Relaxed structures from a DFT study of an ordered monolayer of the phosphonic acid C11H25O3P (R-PO(OH)2 → RPO3H* + ½ H2, R = undecyl) on bare Cu(100)

They can include metastable forms, forms that only their symmetry keeps from distorting, and reference structures, such as a clean host or a free molecule. Many lattices were held, and may come from another functional. Learned potentials proposed many of the starting structures, and made any amorphous part.

A slab (22 C, 28 Cu, 48 H, 6 O and 2 P atoms), relaxed in rev-vdW-DF2 with the first 14 atoms held:
106
Lattice="-7.5525 2.5175 0 -2.5175 -5.035 0 0 0 42" pbc="T T F"
Cu -3.776 -3.776 1
Cu -8.811 -1.259 1
Cu -6.294 -1.259 1
Cu -3.776 -1.259 1
Cu -1.259 -1.259 1
Cu -6.294 1.259 1
Cu -3.776 1.259 1
Cu -7.553 -2.517 2.78
Cu -5.035 -2.518 2.78
Cu -2.518 -2.518 2.78
Cu -7.553 0 2.78
Cu -5.035 0 2.78
Cu -2.518 0 2.78
Cu 0 0 2.78
Cu -6.294 -3.764 4.646
Cu -3.803 -1.27 4.639
Cu -1.252 -1.269 4.61
Cu -6.278 1.262 4.633
Cu -3.764 -3.776 4.653
Cu -8.813 -1.251 4.656
Cu -6.296 -1.254 4.667
Cu -2.514 -5.017 6.45
Cu -5.028 0.005 6.442
Cu -2.505 -0.022 6.367
Cu -7.581 -2.47 6.46
Cu -5.03 -2.55 6.503
Cu -2.53 -2.538 6.455
Cu -7.54 -0.004 6.452
O -7.546 1.128 8.153
O -2.541 -1.289 8.288
O -5.13 -3.046 8.544
O -7.603 -2.301 8.484
H -3.779 -0.421 8.688
O -4.538 0.271 8.708
P -6.576 -3.254 9.057
P -1.2 -1.168 9.071
H -4.123 -4.03 9.221
O -1.119 0.264 9.749
H -8.713 -0.81 10.027
C -1.213 -2.311 10.458
H -3.331 -2.522 10.842
C -6.521 -3.187 10.861
H -7.829 0.379 11.018
H -6.349 -2.132 11.145
H -5.472 0.285 11.095
H -5.618 -3.749 11.159
C -2.439 -2.154 11.373
H -6.114 1.912 11.364
H -2.619 -1.083 11.591
C -5.238 1.264 11.553
H -9.322 -1.362 12.504
C -2.262 -2.907 12.698
H -4.155 -3.924 12.9
C -5.021 1.075 13.054
H -6.526 -0.468 13.212
H -4.136 0.427 13.207
H -1.568 -2.339 13.345
C -3.566 -3.168 13.456
H -7.29 -2.99 13.528
H -4.187 -2.25 13.475
H -7.09 1.141 13.683
C -6.226 0.451 13.755
H -2.564 -4.457 14.88
C -3.328 -3.654 14.888
H -2.465 -0.004 15.028
C -5.967 0.1 15.219
H -7.542 -1.378 15.34
H -5.12 -0.612 15.277
H -2.886 -2.829 15.482
C -4.583 -4.171 15.591
H -5.376 -3.397 15.558
H -5.637 1.005 15.766
C -7.184 -0.503 15.918
H -8.017 0.228 15.901
C -1.814 0.453 17.043
H -0.991 -0.288 17.077
H -3.397 -1.015 17.18
H -6.093 -1.676 17.373
C -6.913 -0.93 17.36
H -8.522 -2.37 17.464
H -3.965 -3.704 17.612
C -3.043 -0.127 17.742
H -3.873 0.606 17.698
H -6.538 -0.062 17.937
H -8.956 -0.761 18.048
C -8.142 -1.512 18.055
H -1.943 -1.235 19.241
C -2.787 -0.519 19.197
H -4.339 -2.019 19.32
H -7.066 -2.71 19.507
C -7.89 -1.968 19.493
H -6.967 1.61 19.535
H -2.454 0.373 19.765
C -4.003 -1.132 19.891
H -4.845 -0.415 19.853
H -2.397 -4.349 20.128
C -9.131 -2.574 20.149
H -7.534 -1.11 20.098
C -3.726 -1.528 21.34
H -2.911 -2.269 21.398
H -5.588 1.225 21.627
C -6.376 1.995 21.584
H -4.615 -1.967 21.82
H -3.418 -0.653 21.937
H -7.289 1.566 22.027
H -8.572 -2.202 22.226

A slab (22 C, 28 Cu, 48 H, 6 O and 2 P atoms), relaxed in rev-vdW-DF2 with the first 14 atoms held:
106
Lattice="-7.5525 2.5175 0 -2.5175 -5.035 0 0 0 42" pbc="T T F"
Cu -3.776 -3.776 1
Cu -8.811 -1.259 1
Cu -6.294 -1.259 1
Cu -3.776 -1.259 1
Cu -1.259 -1.259 1
Cu -6.294 1.259 1
Cu -3.776 1.259 1
Cu -7.553 -2.517 2.78
Cu -5.035 -2.518 2.78
Cu -2.518 -2.518 2.78
Cu -7.553 0 2.78
Cu -5.035 0 2.78
Cu -2.518 0 2.78
Cu 0 0 2.78
Cu -3.773 -3.757 4.647
Cu -8.82 -1.293 4.634
Cu -1.252 -1.261 4.599
Cu -6.275 -1.239 4.636
Cu -3.787 1.258 4.625
Cu -3.795 -1.264 4.666
Cu -6.283 1.261 4.67
Cu -7.591 -2.517 6.42
Cu -2.543 -2.502 6.442
Cu -7.496 0.004 6.363
Cu -2.52 -0.007 6.35
Cu -5.011 -2.539 6.475
Cu -0.051 0.004 6.516
Cu -4.982 -0.001 6.597
O -8.711 -0.2 7.972
O -6.329 -2.38 8.056
O -0.912 -0.234 8.559
O -4.867 0.417 8.714
P -0.962 -1.679 9.109
H -4.478 -4.342 9.234
P -6.544 -3.409 9.198
H -6.322 0.417 9.366
H -3.222 -1.544 9.749
O -5.155 -3.828 9.811
O -7.197 0.499 9.901
H -2.466 -3.064 10.223
H -8.335 -2.244 10.152
C -2.327 -1.967 10.246
C -7.363 -2.575 10.56
H -6.784 -1.659 10.759
H -5.465 0.656 11.615
C -2.24 -1.486 11.698
H -2.123 -0.389 11.733
C -5.05 1.652 11.845
H -4.387 -1.472 11.914
H -9.449 -2.398 12.218
H -1.353 -1.928 12.188
H -6.595 -3.546 12.344
H -3.632 -3.003 12.35
C -3.514 -1.905 12.439
C -8.531 -2.652 12.783
H -8.084 -1.686 13.094
H -6.85 0.615 13.693
C -3.575 -1.515 13.915
H -5.731 -1.564 14.014
H -3.485 -0.415 14.017
C -6.404 1.576 14.018
H -0.733 0.081 14.325
H -4.952 -3.087 14.465
H -2.709 -1.948 14.453
C -4.873 -1.987 14.573
H -5.498 1.313 14.597
C -7.396 2.308 14.92
H -9.461 -1.778 15.274
H -8.294 0.533 15.767
H -7.169 -1.658 16.11
C -5.006 -1.62 16.05
C -7.844 1.482 16.124
H -4.924 -0.521 16.168
H -2.179 -0.021 16.427
H -6.405 -3.196 16.543
H -4.157 -2.053 16.614
C -6.32 -2.098 16.67
H -6.957 1.191 16.72
C -1.292 -0.312 17.024
H -3.362 -4.399 17.385
H -2.184 -2.097 17.857
H -8.624 -1.804 18.213
C -6.459 -1.752 18.152
C -1.738 -1.149 18.221
H -6.378 -0.654 18.282
H -3.631 -0.149 18.535
H -5.33 1.699 18.646
H -5.609 -2.191 18.71
C -7.77 -2.237 18.772
H -0.85 -1.44 18.814
C -2.741 -0.436 19.127
H -2.297 0.512 19.491
H -3.614 -2.228 19.957
C -7.909 -1.892 20.255
C -3.18 -1.279 20.325
H -2.535 -4.485 20.369
H -7.85 -0.794 20.38
H -5.096 -0.292 20.649
H -7.045 -2.308 20.807
H -6.766 1.528 20.765
C -9.21 -2.41 20.869
H -2.29 -1.562 20.918
C -4.191 -0.561 21.218
H -3.765 0.37 21.628
H -9.279 -2.171 21.942
H -4.504 -1.189 22.067

A slab (22 C, 28 Cu, 48 H, 6 O and 2 P atoms), relaxed in rev-vdW-DF2 with the first 14 atoms held:
106
Lattice="-7.5525 2.5175 0 -2.5175 -5.035 0 0 0 42" pbc="T T F"
Cu -3.776 -3.776 1
Cu -8.811 -1.259 1
Cu -6.294 -1.259 1
Cu -3.776 -1.259 1
Cu -1.259 -1.259 1
Cu -6.294 1.259 1
Cu -3.776 1.259 1
Cu -7.553 -2.517 2.78
Cu -5.035 -2.518 2.78
Cu -2.518 -2.518 2.78
Cu -7.553 0 2.78
Cu -5.035 0 2.78
Cu -2.518 0 2.78
Cu 0 0 2.78
Cu -6.29 -3.775 4.641
Cu -6.304 -1.269 4.618
Cu -3.769 -1.25 4.626
Cu -1.25 -1.238 4.645
Cu -6.295 1.261 4.648
Cu -3.764 -3.77 4.663
Cu -8.829 -1.285 4.657
Cu -7.526 -2.539 6.447
Cu -5.021 -2.488 6.443
Cu -2.486 -2.517 6.423
Cu -7.555 -0.034 6.379
Cu -5.086 -0.012 6.442
Cu -2.519 0.069 6.422
Cu -7.573 2.475 6.571
O -4.965 -1.289 8.267
O -7.452 -3.166 8.429
O -2.549 -2.126 8.389
O -7.44 2.377 8.596
O -3.012 0.321 8.705
H -3.776 1.042 8.69
P -3.592 -1.152 8.939
H -8.916 -0.284 8.99
P -8.579 -2.443 9.204
O -8.151 -0.914 9.253
H -3.622 -3.548 10.59
C -3.623 -1.375 10.724
H -6.249 -0.037 10.779
C -8.519 -2.911 10.954
H -5.18 -2.853 11.033
H -2.575 -1.197 11.033
H -7.446 -2.863 11.224
C -4.091 -2.753 11.201
H -4.224 -0.568 11.176
H -7.701 0.815 11.25
C -6.608 0.796 11.408
H -8.997 -2.075 11.497
C -3.757 -2.947 12.68
H -1.3 -0.077 12.68
H -2.659 -2.867 12.811
H -6.476 -1.604 12.878
C -6.285 0.553 12.886
H -5.184 0.561 13.021
H -2.82 0.688 13.163
C -4.236 -4.271 13.268
H -4.185 -2.112 13.269
H -7.944 -0.756 13.373
C -6.84 -0.744 13.471
H -6.656 1.41 13.484
C -3.851 -4.436 14.737
H -2.748 -4.383 14.831
H -1.459 -1.563 14.772
C -6.453 -0.94 14.938
H -6.619 -3.101 14.951
H -5.348 -0.913 15.028
H -4.241 -3.577 15.317
H -2.938 -0.745 15.288
C -1.832 -0.702 15.361
H -8.078 -2.264 15.49
H -6.82 -0.081 15.533
C -6.971 -2.24 15.553
C -1.413 -0.865 16.821
H -1.572 -3.023 16.87
H -7.86 1.684 16.888
C -6.544 -2.426 17.009
H -4.205 0.449 17.042
H -5.438 -2.408 17.07
H -3.03 -2.179 17.402
H -1.773 0.004 17.406
C -1.923 -2.155 17.461
H -6.891 -1.56 17.606
H -5.652 1.302 17.588
C -4.545 1.317 17.642
C -1.491 -2.323 18.917
H -9.261 -1.956 18.968
H -7.936 0.196 18.971
H -4.321 -1.02 19.139
C -4.111 1.133 19.096
H -5.521 -3.904 19.151
H -3.133 -3.59 19.525
H -1.822 -1.445 19.504
C -2.026 -3.599 19.567
H -6.959 -3.029 19.691
H -5.756 -0.142 19.672
C -4.651 -0.147 19.734
C -9.123 -1.253 21.016
H -8.022 -1.286 21.083
C -4.222 -0.319 21.19
H -3.123 -0.357 21.279
H -9.513 -2.184 21.458
H -1.915 -2.931 21.641
H -4.625 -1.247 21.627
H -4.575 0.524 21.808

A slab (11 C, 16 Cu, 24 H, 3 O and 1 P atoms), relaxed in rev-vdW-DF2 with the first 8 atoms held:
55
Lattice="5.035 0 0 0 5.035 0 0 0 42" pbc="T T F"
Cu 1.259 1.259 1
Cu 3.776 1.259 1
Cu 1.259 3.776 1
Cu 3.776 3.776 1
Cu 0 0 2.78
Cu 2.518 0 2.78
Cu 0 2.518 2.78
Cu 2.518 2.518 2.78
Cu 1.267 1.249 4.65
Cu 1.255 3.789 4.633
Cu 3.782 3.788 4.617
Cu 3.767 1.242 4.666
Cu 4.993 2.581 6.358
Cu 0.041 0.097 6.545
Cu 2.482 2.424 6.463
Cu 2.584 4.983 6.452
O 2.418 3.611 8.116
O 0.448 0.14 8.665
H 0.504 1.754 9.028
P 1.257 3.939 9.078
O 0.24 2.721 9.186
H 3.141 2.348 10.478
H 2.812 4.905 10.561
C 2 4.169 10.708
C 2.559 2.855 11.269
H 1.257 4.621 11.389
H 1.719 2.187 11.536
H 4.56 1.223 12.202
H 4.297 3.732 12.202
C 3.464 3.06 12.483
C 4.03 1.748 13.023
H 3.197 1.082 13.321
H 2.908 3.583 13.287
H 1.016 0.072 13.941
H 0.788 2.584 13.902
C 4.981 1.932 14.205
C 0.495 0.616 14.754
H 4.458 2.477 15.016
H 4.687 5 15.057
H 2.292 1.447 15.631
H 2.521 3.973 15.661
C 1.449 0.796 15.934
C 1.997 4.511 16.475
H 0.929 1.338 16.748
H 1.154 3.858 16.77
H 3.794 0.294 17.366
H 4.002 2.818 17.377
C 2.946 4.68 17.661
C 3.486 3.355 18.197
H 2.424 0.184 18.476
H 2.638 2.709 18.491
H 0.263 4.162 19.107
C 4.438 3.527 19.379
H 4.833 2.559 19.728
H 3.928 4.007 20.23

A slab (11 C, 16 Cu, 24 H, 3 O and 1 P atoms), relaxed in rev-vdW-DF2 with the first 8 atoms held:
55
Lattice="2.5175 5.035 0 -5.035 0 0 0 0 42" pbc="T T F"
Cu -3.776 1.259 1
Cu -1.259 1.259 1
Cu -1.259 3.776 1
Cu 1.259 3.776 1
Cu -2.518 0 2.78
Cu 0 0 2.78
Cu -2.518 2.518 2.78
Cu 0 2.518 2.78
Cu -1.266 1.271 4.627
Cu 1.264 3.768 4.622
Cu -3.766 1.249 4.663
Cu -1.264 3.78 4.663
Cu -2.58 0.004 6.445
Cu -0.025 0.016 6.438
Cu 0.04 2.494 6.406
Cu -2.466 2.517 6.491
O 1.128 4.959 8.134
O -2.453 2.916 8.722
O 0.112 2.658 8.769
H -0.875 2.912 8.864
P 1.307 3.704 9.005
C 1.167 4.255 10.72
H 0.233 4.848 10.738
H 1.99 4.973 10.893
H -1.951 2.27 11.382
H 0.555 2.289 11.407
C 1.14 3.149 11.784
C -2.518 2.669 12.244
H -1.94 3.536 12.623
H 0.59 3.525 12.664
H -3.162 0.725 12.943
H -0.653 0.749 13.189
C -2.636 1.614 13.346
C -1.312 1.176 13.968
H -3.292 2.007 14.148
H -0.779 2.065 14.36
H 0.46 4.32 14.718
H -2.056 4.283 14.928
C -1.494 0.16 15.098
C 2.334 4.714 15.718
H -2.132 0.604 15.886
H -4.662 0.549 16.119
H -3.449 2.81 16.419
H -0.935 2.79 16.686
C -2.902 3.682 16.829
C -1.6 3.204 17.469
H 1.476 4.108 17.611
H -1.06 4.073 17.895
H -2.351 1.291 18.137
H 0.174 1.257 18.44
C -1.81 2.157 18.563
C -0.504 1.683 19.197
H -2.473 2.573 19.343
H 0.027 2.52 19.679
H -0.679 0.912 19.964
